Relaxed surfaces of Co3MoN4 (P-43m)

Miller indices refer to the conventional cell with roughly a = 4.3 Å. A slab's termination, or an adsorbate's site, needn't be the most stable one. Unless it was free, the lattice is the bulk crystal's, which may come from another functional.

A (111) slab (15 Co, 5 Mo and 20 N atoms), relaxed in PBEsol with the first 8 atoms held:
40
Lattice="6.0919 0 0 3.0459 5.2757 0 0 0 25.1665" pbc="T T F"
N 0 0 12.331
N 3.046 0.047 12.264
N 1.564 2.614 12.264
N 4.528 2.614 12.264
Co 1.523 0.879 12.902
Co 4.569 0.879 12.902
Co 3.046 3.517 12.902
Mo 6.092 3.517 12.902
N 6.092 3.517 7.32
N 1.439 0.831 7.512
N 4.653 0.831 7.512
N 3.046 3.614 7.512
Mo 3.046 1.759 7.869
Co 6.092 1.884 7.988
Co 4.677 4.334 7.988
Co 7.507 4.334 7.988
N 3.046 1.759 9.781
N 6.092 1.834 9.862
N 4.635 4.359 9.862
N 7.549 4.359 9.862
Co 3.046 0.072 10.426
Co 1.586 2.602 10.426
Co 4.506 2.602 10.426
Mo 0 0 10.456
N 1.376 0.794 14.761
N 4.716 0.794 14.761
N 6.092 3.517 14.766
N 3.046 3.687 14.761
Mo 3.046 1.759 14.873
Co 6.092 1.78 15.495
Co 4.588 4.386 15.495
Co 7.596 4.386 15.495
N 3.046 1.759 16.861
Mo 0 0 17.409
Co 3.046 0.129 17.417
Co 1.635 2.573 17.417
Co 4.457 2.573 17.417
N 6.092 1.908 17.48
N 4.698 4.322 17.48
N 7.486 4.322 17.48

A (221) slab (24 Co, 8 Mo and 32 N atoms), relaxed in PBEsol with the first 24 atoms held:
64
Lattice="6.0919 0 0 3.0459 9.1378 0 0 0 25.737" pbc="T T F"
N 4.528 5.049 10.899
N 7.656 5.049 10.899
Co 3.046 6.092 11.268
Mo 6.092 6.092 11.268
N 3.046 2.579 11.598
N 6.092 2.552 11.675
Co 1.523 3.554 11.986
Co 4.569 3.554 11.986
N 4.528 9.11 12.335
N 7.656 9.11 12.335
Mo 3.046 1.015 12.704
Co 6.092 1.015 12.704
N 3.046 6.641 13.033
N 6.092 6.613 13.111
Co 4.569 7.615 13.421
Co 7.615 7.615 13.421
N 1.482 4.034 13.771
N 4.61 4.034 13.771
Mo 3.046 5.077 14.139
Co 6.092 5.077 14.139
N 3.046 1.537 14.547
N 6.092 1.564 14.469
Co 1.523 2.538 14.857
Co 4.569 2.538 14.857
N 3.046 8.442 7.219
N 6.092 8.786 7.608
Co 1.417 0.008 8.058
Co 4.675 0.008 8.058
N 4.71 6.064 8.228
N 7.474 6.064 8.228
Mo 3.046 6.937 8.416
Co 6.092 7.214 8.494
N 3.046 3.589 8.62
N 6.092 3.698 8.92
Co 1.635 4.504 9.135
Co 4.457 4.504 9.135
N 1.663 1.118 9.458
N 4.429 1.118 9.458
Mo 6.092 2.065 9.793
Co 3.046 2.299 9.786
N 3.046 7.608 10.245
N 6.092 7.742 10.272
Co 4.51 8.68 10.536
Co 7.674 8.68 10.536
N 4.707 8.072 15.237
N 7.477 8.072 15.237
Mo 3.046 9.037 15.396
Co 3.046 0.051 15.709
N 6.092 5.688 15.904
N 3.046 5.767 15.91
Co 4.605 6.595 16.406
Co 7.579 6.595 16.406
Mo 6.092 3.853 16.475
Co 3.046 4.103 16.584
N 1.673 3.003 16.827
N 4.419 3.003 16.827
Co 1.372 1.309 17.262
Co 4.72 1.309 17.262
N 6.092 0.213 17.403
N 3.046 0.765 17.497
Mo 6.092 8.011 18.022
Co 3.046 7.776 18.123
N 4.587 6.958 18.239
N 7.596 6.958 18.239

A (110) slab (12 Co, 4 Mo and 16 N atoms), relaxed in PBEsol with the first 16 atoms held:
32
Lattice="4.3076 0 0 0 6.0919 0 0 0 25.2818" pbc="T T F"
Mo 0 0 10.336
N 3.202 1.564 10.336
Co 0 3.046 10.336
N 3.202 4.528 10.336
N 1.106 3.046 11.818
N 1.106 0 11.9
Co 2.154 1.523 11.859
Co 2.154 4.569 11.859
Co 0 0 13.382
N 3.202 1.482 13.382
Mo 0 3.046 13.382
N 3.202 4.61 13.382
N 1.106 0 14.864
Co 2.154 1.523 14.905
N 1.106 3.046 14.946
Co 2.154 4.569 14.905
N 3.139 1.487 7.199
N 3.139 4.605 7.199
Co 3.963 0 7.593
Mo 3.94 3.046 7.785
N 1.04 0 8.727
Co 2.146 1.49 8.793
Co 2.146 4.601 8.793
N 1.214 3.046 8.916
N 3.334 1.614 16.342
N 3.334 4.478 16.342
Mo 0.088 0 16.491
Co 0.159 3.046 16.539
Co 2.043 1.626 17.602
Co 2.043 4.466 17.602
N 1.331 0 17.914
N 1.176 3.046 18.017
